Relaxed point defects in CaMg2Sb2 (P-3m1)

Each is one defect in a periodic cell, named by the atoms that it adds and removes. Nearby atoms may have rearranged, and its site needn't be the most stable one. Unless it was free, the lattice is the bulk crystal's, which may come from another functional.

One Sb vacancy (Ca10Mg20Sb19, charge -1), relaxed in r2SCAN+rVV10:
49
Lattice="6.971 -4.0247 7.5242 9.2947 0 -7.5242 4.6474 8.0495 7.5242" pbc="T T T"
Mg 11.654 -1.324 -2.821
Mg 9.296 2.797 -2.713
Sb 7.032 1.378 -1.853
Sb 11.562 1.378 -1.898
Sb 13.983 -2.691 -1.833
Ca 4.669 -0.023 0.021
Ca 9.337 0.021 0.005
Ca 13.858 0.095 -0.041
Ca 6.955 4.007 0.045
Ca 11.62 4.058 0.034
Sb 7.018 -1.38 1.846
Sb 11.749 -1.34 1.855
Sb 4.571 2.603 1.877
Sb 9.283 2.716 1.899
Sb 13.905 2.731 1.856
Sb 11.659 6.878 1.87
Mg 1.849 1.354 2.545
Mg 14.483 -2.319 2.64
Mg 16.026 0.975 2.714
Mg 9.374 -2.676 2.754
Mg 6.944 1.318 2.782
Mg 11.617 1.35 2.763
Mg 9.356 5.424 2.768
Mg 13.936 5.413 2.751
Mg 6.996 -1.373 4.743
Mg 11.697 -1.363 4.724
Mg 4.611 2.632 4.735
Mg 13.955 2.72 4.746
Mg 11.645 6.781 4.734
Mg 18.54 2.63 4.753
Mg 9.292 2.686 4.782
Mg 6.979 6.687 4.751
Sb 9.334 -2.687 5.671
Sb 6.969 1.3 5.72
Sb 11.624 1.332 5.679
Sb 4.653 5.327 5.665
Sb 9.321 5.378 5.686
Sb 13.951 5.399 5.674
Sb 16.23 1.392 5.771
Ca 9.337 -0.06 7.509
Ca 11.61 3.999 7.53
Ca 16.285 4.068 7.534
Ca 4.726 7.95 7.487
Ca 6.978 3.992 7.57
Sb 9.203 2.51 9.407
Sb 13.938 2.676 9.383
Sb 7.05 6.636 9.365
Mg 11.604 1.284 10.28
Mg 9.327 5.25 10.277
